Relaxed structures: R-3m LiPb(11-20) on Fm-3m NaF(100)

6 cells of LiPb(11-20) on 10 of NaF(100), with [1-10-1] along [01-2]; the film is strained by +1.9% and −3.8% in the plane and +1.3% along its normal. The learned potential PET-MAD placed the film on the substrate, for up to three pairs of terminations. DFT then relaxed up to 6 Å on each side of the interface, with the rest of the substrate held and the rest of the film rigid, and the same atoms of each slab alone.

The interface (80 F, 30 Li, 80 Na and 30 Pb atoms), relaxed in r2SCAN+rVV10:
220
Lattice="3.2144 9.6432 0 -9.6432 3.2144 0 0 0 43.2" pbc="T T F"
Na -1.607 1.605 7.03
F -9.641 3.213 6.994
F -6.427 3.213 6.994
F -3.212 3.213 6.994
F 0.002 3.213 6.994
Na -8.035 4.819 7.03
Na -4.821 4.819 7.03
Na -1.607 4.819 7.03
F -6.427 6.427 6.994
F -3.212 6.427 6.994
F 0.002 6.427 6.994
Na -8.035 8.033 7.03
Na -4.821 8.033 7.03
Na -1.607 8.033 7.03
Na 1.608 8.033 7.03
F -6.427 9.641 6.994
F -3.212 9.641 6.994
F 0.002 9.641 6.994
Na -4.821 11.248 7.03
Na -1.607 11.248 7.03
F -4.814 1.611 9.31
F -1.6 1.611 9.31
Na -9.637 3.217 9.304
Na -6.423 3.217 9.304
Na -3.209 3.217 9.304
Na 0.006 3.217 9.304
F -8.028 4.825 9.31
F -4.814 4.825 9.31
F -1.6 4.825 9.31
Na -6.423 6.432 9.304
Na -3.209 6.432 9.304
Na 0.006 6.432 9.304
F -8.028 8.04 9.31
F -4.814 8.04 9.31
F -1.6 8.04 9.31
F 1.615 8.04 9.31
Na -6.423 9.646 9.304
Na -3.209 9.646 9.304
Na 0.006 9.646 9.304
F -4.814 11.254 9.31
F 0 0 11.598
Na -4.822 1.607 11.598
Na -1.607 1.607 11.598
F -6.429 3.214 11.598
F -3.214 3.214 11.598
F 0 3.214 11.598
Na -8.036 4.822 11.598
Na -4.822 4.822 11.598
Na -1.607 4.822 11.598
Na 1.607 4.822 11.598
F -6.429 6.429 11.598
F -3.214 6.429 11.598
F 0 6.429 11.598
Na -4.822 8.036 11.598
Na -1.607 8.036 11.598
Na 1.607 8.036 11.598
F -6.429 9.643 11.598
F -3.214 9.643 11.598
F 0 9.643 11.598
Na -4.822 11.25 11.598
Na 0 0 13.871
F -4.822 1.607 13.871
F -1.607 1.607 13.871
Na -6.429 3.214 13.871
Na -3.214 3.214 13.871
Na 0 3.214 13.871
F -8.036 4.822 13.871
F -4.822 4.822 13.871
F -1.607 4.822 13.871
F 1.607 4.822 13.871
Na -6.429 6.429 13.871
Na -3.214 6.429 13.871
Na 0 6.429 13.871
F -4.822 8.036 13.871
F -1.607 8.036 13.871
F 1.607 8.036 13.871
Na -6.429 9.643 13.871
Na -3.214 9.643 13.871
Na 0 9.643 13.871
F -4.822 11.25 13.871
F 0 0 16.144
Na -4.822 1.607 16.144
Na -1.607 1.607 16.144
F -6.429 3.214 16.144
F -3.214 3.214 16.144
F 0 3.214 16.144
Na -8.036 4.822 16.144
Na -4.822 4.822 16.144
Na -1.607 4.822 16.144
Na 1.607 4.822 16.144
F -6.429 6.429 16.144
F -3.214 6.429 16.144
F 0 6.429 16.144
Na -4.822 8.036 16.144
Na -1.607 8.036 16.144
Na 1.607 8.036 16.144
F -6.429 9.643 16.144
F -3.214 9.643 16.144
F 0 9.643 16.144
Na -4.822 11.25 16.144
Na -6.412 3.212 18.44
Na -0.003 3.214 18.419
F -8.035 4.814 18.408
F -1.611 4.822 18.418
F 1.604 4.818 18.442
Na -6.425 6.431 18.437
Na -3.218 6.434 18.424
Na 0.007 6.43 18.439
F -4.824 8.047 18.418
F -1.596 8.039 18.43
Na -6.441 9.643 18.443
Na -3.205 9.649 18.424
Na 3.201 9.642 18.429
F -4.825 11.255 18.416
F -4.81 1.606 18.46
F -1.614 1.612 18.455
Na -3.222 3.213 18.461
F -4.818 4.823 18.452
F 1.601 8.041 18.454
Na 0.003 9.649 18.465
Na -8.035 4.815 20.644
F -6.389 3.233 20.743
F -0.014 3.217 20.691
Na -1.614 4.836 20.668
F -6.439 6.439 20.731
F -3.217 6.418 20.694
F 0.031 6.443 20.747
Na -4.809 8.046 20.686
Na -1.611 8.047 20.701
F 3.184 9.633 20.723
F -3.192 9.663 20.693
Na -4.815 11.242 20.66
Na -1.6 1.607 20.77
F -3.23 3.193 20.816
Na -4.817 4.848 20.783
Na 1.596 4.814 20.757
Na 1.613 8.032 20.781
F -6.468 9.631 20.755
F 0.03 9.665 20.839
Na -1.616 11.249 20.808
F -1.6 4.814 22.837
F -8.072 4.868 22.799
F -4.795 11.225 22.815
F -4.807 7.977 22.862
F -1.613 8.106 22.889
Na -0.035 3.2 22.957
Na -3.134 6.492 23.046
Na -6.299 12.798 23.028
Na -6.545 3.275 23.073
Na -3.156 3.277 23.143
Na -6.474 6.46 23.072
Na -0.097 6.458 23.062
Na -6.306 9.581 23.108
Na -3.265 9.623 23.072
Na -0.029 9.609 23.201
F -1.509 1.516 23.29
F -4.857 1.725 23.327
F 1.502 4.811 23.314
F -4.814 4.905 23.351
F 1.7 7.953 23.386
Li -1.258 1.458 25.176
Li -5.032 1.894 25.223
Li 1.167 4.63 25.202
Li -4.821 5.231 25.219
Li 1.799 7.768 25.311
Pb -7.681 4.891 26.155
Pb -1.043 6.423 26.205
Pb -4.762 11.268 26.151
Pb -5.904 8.077 26.311
Pb -2.636 3.63 26.359
Li -2.988 8.683 26.397
Pb -0.197 9.598 26.468
Pb -5.165 4.215 28.324
Pb -0.3 2.605 28.363
Pb 0.944 5.781 28.51
Pb 1.928 9.035 28.602
Pb -2.867 10.639 28.63
Li -8.072 3.364 28.711
Li -7.034 6.557 28.702
Pb -4.067 7.317 28.704
Li -5.87 9.891 28.683
Li -3.218 1.858 28.75
Li -2.106 5.103 28.762
Li -1.144 8.123 28.756
Li -0.361 0.834 31.177
Li -5.182 2.442 31.177
Pb -2.236 3.245 31.177
Li 0.711 4.049 31.177
Pb -7.057 4.852 31.177
Li -4.111 5.656 31.177
Pb -1.164 6.459 31.177
Li 1.782 7.263 31.177
Pb -5.986 8.067 31.177
Li -3.039 8.87 31.177
Pb -0.093 9.674 31.177
Pb -4.914 11.281 31.177
Li -2.777 1.641 33.632
Li -7.599 3.248 33.632
Li -1.705 4.855 33.632
Li -6.527 6.463 33.632
Li -0.634 8.07 33.632
Li -5.456 9.677 33.632
Pb 0.169 2.444 33.731
Pb -4.652 4.051 33.731
Pb 1.241 5.659 33.731
Pb -3.581 7.266 33.731
Pb 2.312 8.873 33.731
Pb -2.509 10.48 33.731
Li -0.366 0.838 36.212
Li -5.188 2.445 36.212
Pb -2.242 3.249 36.195
Li 0.705 4.053 36.212
Pb -7.064 4.857 36.195
Li -4.116 5.66 36.212
Pb -1.171 6.464 36.195
Li 1.777 7.267 36.212
Pb -5.992 8.071 36.195
Li -3.045 8.874 36.212
Pb -0.1 9.678 36.195
Pb -4.921 11.285 36.195

The strained slab of R-3m LiPb(11-20) alone (30 Li and 30 Pb atoms), relaxed in r2SCAN+rVV10:
60
Lattice="3.2144 9.6432 0 -9.6432 3.2144 0 0 0 24" pbc="T T F"
Li -0.498 0.898 6.981
Li -5.318 2.507 6.976
Pb -2.362 3.303 6.982
Li 0.571 4.11 6.98
Pb -7.182 4.911 6.982
Li -4.25 5.719 6.98
Pb -1.289 6.516 6.982
Li 1.644 7.325 6.978
Pb -6.112 8.125 6.98
Li -3.177 8.931 6.981
Pb -0.217 9.731 6.982
Pb -5.037 11.338 6.982
Li -2.303 1.496 9.525
Pb 0.598 2.315 9.474
Li -7.124 3.104 9.525
Pb -4.226 3.923 9.473
Li -1.232 4.709 9.526
Pb 1.667 5.53 9.471
Li -6.052 6.322 9.525
Pb -3.152 7.135 9.472
Li -0.16 7.925 9.525
Pb 2.74 8.744 9.471
Li -4.982 9.528 9.525
Pb -2.084 10.351 9.47
Li -0.371 0.849 12.007
Li -5.193 2.456 12.007
Pb -2.246 3.26 12.007
Li 0.7 4.064 12.007
Pb -7.068 4.867 12.007
Li -4.121 5.671 12.007
Pb -1.175 6.474 12.007
Li 1.772 7.278 12.007
Pb -5.997 8.082 12.007
Li -3.05 8.885 12.007
Pb -0.103 9.689 12.007
Pb -4.925 11.296 12.007
Li -2.788 1.656 14.461
Li -7.609 3.263 14.461
Li -1.716 4.87 14.461
Li -6.538 6.477 14.461
Li -0.645 8.085 14.461
Li -5.466 9.692 14.461
Pb 0.159 2.459 14.56
Pb -4.663 4.066 14.56
Pb 1.23 5.674 14.56
Pb -3.591 7.281 14.56
Pb 2.302 8.888 14.56
Pb -2.52 10.495 14.56
Li -0.377 0.853 17.042
Li -5.198 2.46 17.042
Pb -2.253 3.264 17.025
Li 0.695 4.067 17.042
Pb -7.075 4.872 17.025
Li -4.127 5.675 17.042
Pb -1.182 6.479 17.025
Li 1.766 7.282 17.042
Pb -6.003 8.086 17.025
Li -3.055 8.889 17.042
Pb -0.11 9.693 17.025
Pb -4.932 11.3 17.025
